Relaxed crystal structures

CaGe3Te4 (R3m), relaxed in r2SCAN+rVV10:
{"group": "R3m", "cell": {"a": 8.496, "c": 11.238}, "sites": [["Ca", "3a", 0, 0, 0.992], ["Ge", "9b", 0.4984, 0.5016, 0.948], ["Te", "3a", 0, 0, 0.4886], ["Te", "9b", 0.5005, 0.4995, 0.4907]]}

CaGeTe2 (Fd-3m), relaxed in r2SCAN+rVV10:
{"group": "Fd-3m", "origin": 2, "cell": {"a": 12.356}, "sites": [["Ca", "16c", 0, 0, 0], ["Ge", "16d", 0.5, 0.5, 0.5], ["Te", "32e", 0.2553, 0.2553, 0.2553]]}

PtGeTe (Pca21), relaxed in r2SCAN+rVV10:
{"group": "Pca2_1", "cell": {"a": 6.267, "b": 6.315, "c": 6.254}, "sites": [["Pt", "4a", 0.0149, 0.2305, 0.998], ["Ge", "4a", 0.6256, 0.8829, 0.6295], ["Te", "4a", 0.3806, 0.637, 0.3847]]}

GeTe (P63mc), relaxed in r2SCAN+rVV10:
{"group": "P6_3mc", "cell": {"a": 4.113, "c": 15.301}, "sites": [["Ge", "2b", "2/3", "1/3", 0.099], ["Ge", "2b", "2/3", "1/3", 0.3569], ["Te", "2a", 0, 0, 0.0017], ["Te", "2b", "1/3", "2/3", 0.2604]]}

CaSn3GeTe5 (Cm), relaxed in r2SCAN+rVV10:
{"group": "Cm", "cell": {"a": 14.793, "b": 4.43, "c": 10.872, "beta": 119.58}, "sites": [["Ca", "2a", 0, 0, 0], ["Ge", "2a", 0.2063, 0, 0.8099], ["Sn", "2a", 0.4055, 0, 0.6137], ["Sn", "2a", 0.601, 0, 0.4075], ["Sn", "2a", 0.8014, 0, 0.209], ["Te", "2a", 0.6048, 0, 0.9029], ["Te", "2a", 0.7889, 0, 0.7097], ["Te", "2a", 0.0004, 0, 0.5146], ["Te", "2a", 0.1963, 0, 0.3048], ["Te", "2a", 0.3917, 0, 0.0919]]}

Ag2BeGeTe4 (I-4), relaxed in r2SCAN+rVV10:
{"group": "I-4", "cell": {"a": 6.249, "c": 11.557}, "sites": [["Ag", "2a", 0, 0, 0], ["Ag", "2c", 0, 0.5, 0.25], ["Be", "2d", 0, 0.5, 0.75], ["Ge", "2b", 0, 0, 0.5], ["Te", "8g", 0.282, 0.2395, 0.1323]]}
